Relaxed structures: P21/m MoTe2(001) on P-6m2 WC(10-10)

6 cells of MoTe2(001) on 15 of WC(10-10), with [130] along [1 -2 1 12]; the film is strained by −2.4% and −4.8% in the plane and +5.4% along its normal. The learned potential PET-MAD placed the film on the substrate, for up to three pairs of terminations. DFT then relaxed up to 6 Å on each side of the interface, with the rest of the substrate held and the rest of the film rigid, and the same atoms of each slab alone.

The interface (75 C, 24 Mo, 48 Te and 75 W atoms), relaxed in r2SCAN+rVV10:
222
Lattice="-11.3315 -2.9049 0 -2.8329 -11.6196 0 0 0 38.4" pbc="T T F"
W -11.334 -11.62 6.535
W -8.501 -11.62 6.535
W -5.668 -11.62 6.535
W -11.334 -8.715 6.535
W -8.501 -8.715 6.535
W -5.668 -8.715 6.535
W -2.835 -8.715 6.535
W -11.334 -5.81 6.535
W -8.501 -5.81 6.535
W -5.668 -5.81 6.535
W -2.835 -5.81 6.535
W -8.501 -2.905 6.535
W -5.668 -2.905 6.535
W -2.835 -2.905 6.535
W -0.002 0 6.535
C -12.751 -13.072 7.261
C -9.918 -13.072 7.261
C -12.751 -10.168 7.261
C -9.918 -10.168 7.261
C -7.086 -10.168 7.261
C -4.253 -10.168 7.261
C -9.918 -7.263 7.261
C -7.086 -7.263 7.261
C -4.253 -7.263 7.261
C -9.918 -4.358 7.261
C -7.086 -4.358 7.261
C -4.253 -4.358 7.261
C -1.42 -4.358 7.261
C -4.253 -1.453 7.261
C -1.42 -1.453 7.261
W -11.333 -13.072 8.966
W -11.333 -10.167 8.966
W -8.5 -10.167 8.966
W -5.667 -10.167 8.966
W -2.834 -10.167 8.966
W -11.333 -7.262 8.966
W -8.5 -7.262 8.966
W -5.667 -7.262 8.966
W -2.834 -7.262 8.966
W -11.333 -4.357 8.966
W -8.5 -4.357 8.966
W -5.667 -4.357 8.966
W -2.834 -4.357 8.966
W -5.667 -1.452 8.966
W -2.834 -1.452 8.966
C -12.753 -11.62 9.822
C -9.92 -11.62 9.822
C -7.087 -11.62 9.822
C -4.254 -11.62 9.822
C -9.92 -8.715 9.822
C -7.087 -8.715 9.822
C -4.254 -8.715 9.822
C -9.92 -5.81 9.822
C -7.087 -5.81 9.822
C -4.254 -5.81 9.822
C -1.421 -5.81 9.822
C -9.92 -2.905 9.822
C -7.087 -2.905 9.822
C -4.254 -2.905 9.822
C -1.421 -2.905 9.822
W -11.332 -11.62 11.496
W -8.499 -11.62 11.496
W -5.666 -11.62 11.496
W -11.332 -8.715 11.496
W -8.499 -8.715 11.496
W -5.666 -8.715 11.496
W -2.833 -8.715 11.496
W -11.332 -5.81 11.496
W -8.499 -5.81 11.496
W -5.666 -5.81 11.496
W -2.833 -5.81 11.496
W -8.499 -2.905 11.496
W -5.666 -2.905 11.496
W -2.833 -2.905 11.496
W 0 0 11.496
C -12.748 -13.072 12.335
C -9.915 -13.072 12.335
C -12.748 -10.167 12.335
C -9.915 -10.167 12.335
C -7.082 -10.167 12.335
C -4.249 -10.167 12.335
C -9.915 -7.262 12.335
C -7.082 -7.262 12.335
C -4.249 -7.262 12.335
C -9.915 -4.357 12.335
C -7.082 -4.357 12.335
C -4.249 -4.357 12.335
C -1.416 -4.357 12.335
C -4.249 -1.452 12.335
C -1.416 -1.452 12.335
W -11.332 -13.072 14.015
W -11.332 -10.168 14.015
W -8.499 -10.166 14.015
W -5.665 -10.166 14.014
W -2.833 -10.166 14.014
W -11.332 -7.262 14.016
W -8.499 -7.263 14.015
W -5.666 -7.26 14.016
W -2.833 -7.261 14.015
W -11.332 -4.357 14.016
W -8.499 -4.359 14.016
W -5.665 -4.357 14.014
W -2.833 -4.356 14.016
W -5.666 -1.453 14.014
W -2.832 -1.451 14.014
C -12.748 -11.619 14.846
C -9.918 -11.62 14.843
C -7.081 -11.619 14.84
C -4.249 -11.618 14.845
C -9.916 -8.715 14.847
C -7.083 -8.714 14.844
C -4.247 -8.714 14.844
C -9.917 -5.811 14.846
C -7.083 -5.809 14.845
C -4.249 -5.808 14.846
C -1.416 -5.81 14.847
C -9.918 -2.904 14.845
C -7.083 -2.905 14.842
C -4.249 -2.904 14.843
C -1.417 -2.903 14.847
W -11.33 -11.616 16.56
W -8.499 -11.619 16.551
W -5.668 -11.62 16.551
W -11.335 -8.71 16.556
W -8.5 -8.714 16.56
W -5.667 -8.716 16.555
W -2.837 -8.713 16.554
W -11.331 -5.808 16.561
W -8.5 -5.805 16.555
W -5.667 -5.813 16.559
W -2.833 -5.811 16.561
W -11.328 -2.904 16.558
W -8.498 -2.902 16.555
W -5.667 -2.903 16.551
W -2.831 -2.908 16.557
C -12.749 -13.079 17.184
C -9.916 -13.077 17.171
C -12.742 -10.162 17.186
C -9.908 -10.176 17.18
C -7.079 -10.167 17.168
C -4.248 -10.153 17.174
C -9.915 -7.266 17.187
C -7.077 -7.263 17.181
C -4.247 -7.258 17.167
C -9.919 -4.361 17.168
C -7.092 -4.358 17.173
C -1.418 -4.356 17.164
C -4.254 -4.349 17.188
C -4.258 -1.442 17.162
C -1.425 -1.449 17.19
Te -13.19 -11.635 20.298
Te -4.208 -11.155 20.307
Te -10.829 -9.209 20.296
Te -8.463 -6.785 20.293
Te -6.094 -4.372 20.302
Te -3.728 -1.959 20.315
Te -9.903 -12.563 20.845
Te -7.544 -10.144 20.844
Te -5.189 -7.721 20.839
Te -11.796 -5.778 20.843
Te -2.829 -5.297 20.842
Te -9.432 -3.359 20.842
Mo -11.563 -10.848 22.294
Mo -2.588 -10.363 22.304
Mo -9.201 -8.426 22.291
Mo -6.841 -6.009 22.299
Mo -4.478 -3.591 22.312
Mo -2.112 -1.165 22.314
Mo -7.666 -12.414 22.499
Mo -5.307 -9.992 22.497
Mo -11.921 -8.053 22.491
Mo -2.95 -7.571 22.492
Mo -9.557 -5.633 22.492
Mo -7.195 -3.215 22.496
Te -11.678 -13.118 23.927
Te -9.321 -10.697 23.922
Te -6.962 -8.28 23.925
Te -4.601 -5.862 23.932
Te -11.203 -3.92 23.934
Te -2.236 -3.438 23.936
Te -6.047 -11.624 24.498
Te -12.656 -9.691 24.487
Te -3.686 -9.205 24.493
Te -10.294 -7.271 24.486
Te -7.934 -4.85 24.491
Te -5.575 -2.427 24.497
Te -13.081 -14.125 27.693
Te -10.72 -11.704 27.693
Te -8.36 -9.284 27.693
Te -5.999 -6.863 27.693
Te -3.638 -4.442 27.693
Te -1.277 -2.021 27.693
Te -7.406 -12.682 28.224
Te -5.045 -10.261 28.224
Te -11.655 -8.325 28.224
Te -2.685 -7.84 28.224
Te -9.295 -5.904 28.224
Te -6.934 -3.483 28.224
Mo -12.373 -12.463 29.69
Mo -10.012 -10.042 29.69
Mo -7.651 -7.621 29.69
Mo -5.29 -5.201 29.69
Mo -2.93 -2.78 29.69
Mo -0.569 -0.359 29.69
Mo -9.639 -12.851 29.878
Mo -7.279 -10.43 29.878
Mo -4.918 -8.01 29.878
Mo -11.528 -6.073 29.878
Mo -2.557 -5.589 29.878
Mo -9.167 -3.652 29.878
Te -5.633 -12.15 31.355
Te -12.243 -10.213 31.355
Te -3.272 -9.729 31.355
Te -9.883 -7.792 31.355
Te -7.522 -5.372 31.355
Te -5.161 -2.951 31.355
Te -11.285 -13.614 31.869
Te -8.924 -11.193 31.869
Te -6.564 -8.772 31.869
Te -4.203 -6.351 31.869
Te -10.813 -4.415 31.869
Te -1.842 -3.931 31.869

The strained slab of P21/m MoTe2(001) alone (24 Mo and 48 Te atoms), relaxed in r2SCAN+rVV10:
72
Lattice="-11.3315 -2.9049 0 -2.8329 -11.6196 0 0 0 25.6" pbc="T T F"
Te -13.214 -11.644 7.03
Te -4.244 -11.16 7.03
Te -10.854 -9.224 7.03
Te -8.493 -6.803 7.03
Te -6.132 -4.382 7.03
Te -3.772 -1.961 7.03
Te -9.934 -12.578 7.583
Te -7.574 -10.157 7.583
Te -5.213 -7.737 7.583
Te -11.823 -5.8 7.583
Te -2.852 -5.316 7.583
Te -9.462 -3.379 7.583
Mo -11.586 -10.866 9.02
Mo -2.615 -10.382 9.02
Mo -9.226 -8.445 9.02
Mo -6.865 -6.024 9.02
Mo -4.504 -3.603 9.02
Mo -2.143 -1.183 9.02
Mo -7.695 -12.43 9.218
Mo -5.334 -10.009 9.218
Mo -11.944 -8.072 9.218
Mo -2.973 -7.588 9.218
Mo -9.583 -5.651 9.218
Mo -7.223 -3.231 9.218
Te -11.708 -13.137 10.649
Te -9.347 -10.716 10.649
Te -6.986 -8.296 10.649
Te -4.626 -5.875 10.649
Te -11.236 -3.938 10.649
Te -2.265 -3.454 10.649
Te -6.06 -11.658 11.212
Te -12.67 -9.721 11.212
Te -3.7 -9.237 11.212
Te -10.31 -7.301 11.212
Te -7.949 -4.88 11.212
Te -5.588 -2.459 11.212
Te -10.094 -12.324 14.37
Te -7.733 -9.903 14.37
Te -5.373 -7.482 14.37
Te -3.012 -5.061 14.37
Te -9.622 -3.125 14.37
Te -0.651 -2.64 14.37
Te -13.39 -11.365 14.902
Te -4.419 -10.88 14.902
Te -11.029 -8.944 14.902
Te -8.669 -6.523 14.902
Te -6.308 -4.102 14.902
Te -3.947 -1.682 14.902
Mo -11.746 -13.082 16.368
Mo -9.386 -10.661 16.368
Mo -7.025 -8.241 16.368
Mo -4.664 -5.82 16.368
Mo -11.274 -3.883 16.368
Mo -2.304 -3.399 16.368
Mo -6.652 -11.05 16.556
Mo -4.292 -8.629 16.556
Mo -10.902 -6.692 16.556
Mo -1.931 -6.208 16.556
Mo -8.541 -4.272 16.556
Mo -6.18 -1.851 16.556
Te -11.617 -10.832 18.033
Te -2.646 -10.348 18.033
Te -9.257 -8.412 18.033
Te -6.896 -5.991 18.033
Te -4.535 -3.57 18.033
Te -2.174 -1.149 18.033
Te -8.298 -11.812 18.547
Te -5.938 -9.392 18.547
Te -3.577 -6.971 18.547
Te -10.187 -5.034 18.547
Te -1.216 -4.55 18.547
Te -7.826 -2.613 18.547

The interface (75 C, 24 Mo, 48 Te and 75 W atoms), relaxed in r2SCAN+rVV10:
222
Lattice="-11.3315 -2.9049 0 -2.8329 -11.6196 0 0 0 38.4" pbc="T T F"
W -11.334 -11.62 6.532
W -8.501 -11.62 6.532
W -5.668 -11.62 6.532
W -11.334 -8.715 6.532
W -8.501 -8.715 6.532
W -5.668 -8.715 6.532
W -2.835 -8.715 6.532
W -11.334 -5.81 6.532
W -8.501 -5.81 6.532
W -5.668 -5.81 6.532
W -2.835 -5.81 6.532
W -8.501 -2.905 6.532
W -5.668 -2.905 6.532
W -2.835 -2.905 6.532
W -0.002 0 6.532
C -12.751 -13.072 7.258
C -9.918 -13.072 7.258
C -12.751 -10.168 7.258
C -9.918 -10.168 7.258
C -7.086 -10.168 7.258
C -4.253 -10.168 7.258
C -9.918 -7.263 7.258
C -7.086 -7.263 7.258
C -4.253 -7.263 7.258
C -9.918 -4.358 7.258
C -7.086 -4.358 7.258
C -4.253 -4.358 7.258
C -1.42 -4.358 7.258
C -4.253 -1.453 7.258
C -1.42 -1.453 7.258
W -11.333 -13.072 8.963
W -11.333 -10.167 8.963
W -8.5 -10.167 8.963
W -5.667 -10.167 8.963
W -2.834 -10.167 8.963
W -11.333 -7.262 8.963
W -8.5 -7.262 8.963
W -5.667 -7.262 8.963
W -2.834 -7.262 8.963
W -11.333 -4.357 8.963
W -8.5 -4.357 8.963
W -5.667 -4.357 8.963
W -2.834 -4.357 8.963
W -5.667 -1.452 8.963
W -2.834 -1.452 8.963
C -12.753 -11.62 9.819
C -9.92 -11.62 9.819
C -7.087 -11.62 9.819
C -4.254 -11.62 9.819
C -9.92 -8.715 9.819
C -7.087 -8.715 9.819
C -4.254 -8.715 9.819
C -9.92 -5.81 9.819
C -7.087 -5.81 9.819
C -4.254 -5.81 9.819
C -1.421 -5.81 9.819
C -9.92 -2.905 9.819
C -7.087 -2.905 9.819
C -4.254 -2.905 9.819
C -1.421 -2.905 9.819
W -11.332 -11.62 11.493
W -8.499 -11.62 11.493
W -5.666 -11.62 11.493
W -11.332 -8.715 11.493
W -8.499 -8.715 11.493
W -5.666 -8.715 11.493
W -2.833 -8.715 11.493
W -11.332 -5.81 11.493
W -8.499 -5.81 11.493
W -5.666 -5.81 11.493
W -2.833 -5.81 11.493
W -8.499 -2.905 11.493
W -5.666 -2.905 11.493
W -2.833 -2.905 11.493
W 0 0 11.493
C -12.748 -13.072 12.332
C -9.915 -13.072 12.332
C -12.748 -10.167 12.332
C -9.915 -10.167 12.332
C -7.082 -10.167 12.332
C -4.249 -10.167 12.332
C -9.915 -7.262 12.332
C -7.082 -7.262 12.332
C -4.249 -7.262 12.332
C -9.915 -4.357 12.332
C -7.082 -4.357 12.332
C -4.249 -4.357 12.332
C -1.416 -4.357 12.332
C -4.249 -1.452 12.332
C -1.416 -1.452 12.332
W -11.331 -13.071 14.011
W -11.331 -10.167 14.011
W -8.497 -10.166 14.013
W -5.665 -10.168 14.013
W -2.833 -10.169 14.011
W -11.331 -7.265 14.013
W -8.497 -7.261 14.012
W -5.665 -7.262 14.013
W -2.833 -7.264 14.013
W -11.332 -4.359 14.011
W -8.497 -4.359 14.012
W -5.664 -4.356 14.012
W -2.833 -4.359 14.012
W -5.664 -1.453 14.012
W -2.832 -1.453 14.011
C -12.748 -11.621 14.841
C -9.913 -11.619 14.84
C -7.079 -11.621 14.843
C -4.25 -11.621 14.842
C -9.914 -8.715 14.843
C -7.08 -8.714 14.844
C -4.248 -8.717 14.845
C -9.914 -5.81 14.842
C -7.081 -5.809 14.845
C -4.249 -5.81 14.844
C -1.417 -5.812 14.844
C -9.915 -2.906 14.838
C -7.079 -2.905 14.842
C -4.249 -2.905 14.844
C -1.418 -2.906 14.841
W -11.33 -11.622 16.547
W -11.327 -2.905 16.546
W -8.496 -2.906 16.547
W -2.827 -2.907 16.549
W -8.499 -11.623 16.551
W -5.668 -11.62 16.554
W -11.329 -8.711 16.556
W -8.496 -8.721 16.551
W -5.665 -8.717 16.557
W -2.833 -8.711 16.553
W -11.329 -5.809 16.55
W -8.497 -5.811 16.558
W -5.661 -5.815 16.552
W -2.831 -5.809 16.556
W -5.666 -2.909 16.557
C -12.736 -13.082 17.159
C -9.912 -13.066 17.167
C -12.742 -10.175 17.185
C -9.904 -10.165 17.171
C -7.077 -10.164 17.164
C -4.239 -10.172 17.188
C -9.92 -7.261 17.179
C -7.081 -7.259 17.184
C -4.247 -7.265 17.16
C -9.918 -4.356 17.165
C -4.255 -4.364 17.182
C -1.419 -4.362 17.163
C -7.089 -4.348 17.179
C -1.415 -1.468 17.168
C -4.246 -1.446 17.182
Te -13.27 -12.652 20.342
Te -10.904 -10.241 20.326
Te -8.537 -7.826 20.321
Te -6.172 -5.399 20.326
Te -3.81 -2.973 20.327
Te -1.458 -0.55 20.336
Te -7.563 -11.247 20.873
Te -5.202 -8.83 20.882
Te -11.816 -6.893 20.87
Te -2.842 -6.409 20.879
Te -9.459 -4.47 20.869
Te -7.098 -2.044 20.864
Mo -12.515 -11.025 22.336
Mo -3.548 -10.544 22.34
Mo -10.159 -8.606 22.325
Mo -7.802 -6.182 22.321
Mo -5.439 -3.756 22.323
Mo -3.077 -1.341 22.332
Mo -12.161 -13.819 22.525
Mo -9.8 -11.395 22.523
Mo -7.443 -8.971 22.526
Mo -5.084 -6.55 22.527
Mo -11.693 -4.621 22.527
Mo -2.724 -4.132 22.526
Te -5.791 -10.687 23.958
Te -12.399 -8.752 23.954
Te -3.428 -8.267 23.956
Te -10.039 -6.336 23.953
Te -7.677 -3.913 23.953
Te -5.317 -1.488 23.956
Te -11.421 -12.183 24.524
Te -9.066 -9.757 24.521
Te -6.71 -7.332 24.521
Te -4.349 -4.912 24.521
Te -10.949 -2.987 24.526
Te -1.984 -2.498 24.525
Te -6.943 -11.925 27.689
Te -4.582 -9.504 27.689
Te -11.192 -7.568 27.689
Te -2.221 -7.083 27.689
Te -8.831 -5.147 27.689
Te -6.471 -2.726 27.689
Te -12.622 -13.367 28.214
Te -10.261 -10.946 28.214
Te -7.901 -8.525 28.214
Te -5.54 -6.104 28.214
Te -3.179 -3.684 28.214
Te -0.818 -1.263 28.214
Mo -5.295 -11.163 29.686
Mo -11.906 -9.227 29.686
Mo -2.935 -8.742 29.686
Mo -9.545 -6.806 29.686
Mo -7.184 -4.385 29.686
Mo -4.823 -1.964 29.686
Mo -10.386 -13.192 29.868
Mo -8.025 -10.771 29.868
Mo -5.665 -8.35 29.868
Mo -3.304 -5.929 29.868
Mo -9.914 -3.993 29.868
Mo -0.943 -3.508 29.868
Te -12.027 -11.475 31.349
Te -3.056 -10.991 31.349
Te -9.666 -9.054 31.349
Te -7.305 -6.634 31.349
Te -4.945 -4.213 31.349
Te -2.584 -1.792 31.349
Te -8.737 -12.43 31.861
Te -6.376 -10.009 31.861
Te -4.015 -7.588 31.861
Te -10.625 -5.652 31.861
Te -1.654 -5.168 31.861
Te -8.264 -3.231 31.861

The strained slab of P21/m MoTe2(001) alone (24 Mo and 48 Te atoms), relaxed in r2SCAN+rVV10:
72
Lattice="-11.3315 -2.9049 0 -2.8329 -11.6196 0 0 0 25.6" pbc="T T F"
Te -13.249 -12.699 7.031
Te -10.888 -10.278 7.031
Te -8.527 -7.857 7.031
Te -6.167 -5.436 7.031
Te -3.806 -3.016 7.031
Te -1.445 -0.595 7.031
Te -7.553 -11.286 7.584
Te -5.192 -8.865 7.584
Te -11.802 -6.929 7.584
Te -2.832 -6.444 7.584
Te -9.442 -4.508 7.584
Te -7.081 -2.087 7.584
Mo -12.513 -11.06 9.026
Mo -3.542 -10.576 9.026
Mo -10.152 -8.639 9.026
Mo -7.792 -6.218 9.026
Mo -5.431 -3.798 9.026
Mo -3.07 -1.377 9.026
Mo -12.157 -13.854 9.215
Mo -9.796 -11.433 9.215
Mo -7.435 -9.012 9.215
Mo -5.075 -6.591 9.215
Mo -11.685 -4.655 9.215
Mo -2.714 -4.171 9.215
Te -5.785 -10.722 10.654
Te -12.395 -8.785 10.654
Te -3.425 -8.301 10.654
Te -10.035 -6.364 10.654
Te -7.674 -3.943 10.654
Te -5.313 -1.523 10.654
Te -11.416 -12.22 11.212
Te -9.056 -9.799 11.212
Te -6.695 -7.379 11.212
Te -4.334 -4.958 11.212
Te -10.944 -3.021 11.212
Te -1.973 -2.537 11.212
Te -6.491 -12.394 14.378
Te -13.101 -10.457 14.378
Te -4.13 -9.973 14.378
Te -10.741 -8.036 14.378
Te -8.38 -5.615 14.378
Te -6.019 -3.195 14.378
Te -12.171 -13.835 14.904
Te -9.81 -11.415 14.904
Te -7.449 -8.994 14.904
Te -5.088 -6.573 14.904
Te -11.698 -4.637 14.904
Te -2.728 -4.152 14.904
Mo -4.844 -11.632 16.376
Mo -11.454 -9.695 16.376
Mo -2.483 -9.211 16.376
Mo -9.093 -7.275 16.376
Mo -6.733 -4.854 16.376
Mo -4.372 -2.433 16.376
Mo -7.574 -11.239 16.558
Mo -5.213 -8.819 16.558
Mo -11.823 -6.882 16.558
Mo -2.852 -6.398 16.558
Mo -9.462 -4.461 16.558
Mo -7.102 -2.041 16.558
Te -13.936 -14.365 18.039
Te -11.575 -11.944 18.039
Te -9.215 -9.523 18.039
Te -6.854 -7.102 18.039
Te -4.493 -4.682 18.039
Te -2.132 -2.261 18.039
Te -8.285 -12.899 18.55
Te -5.924 -10.478 18.55
Te -12.534 -8.541 18.55
Te -3.564 -8.057 18.55
Te -10.174 -6.12 18.55
Te -7.813 -3.7 18.55
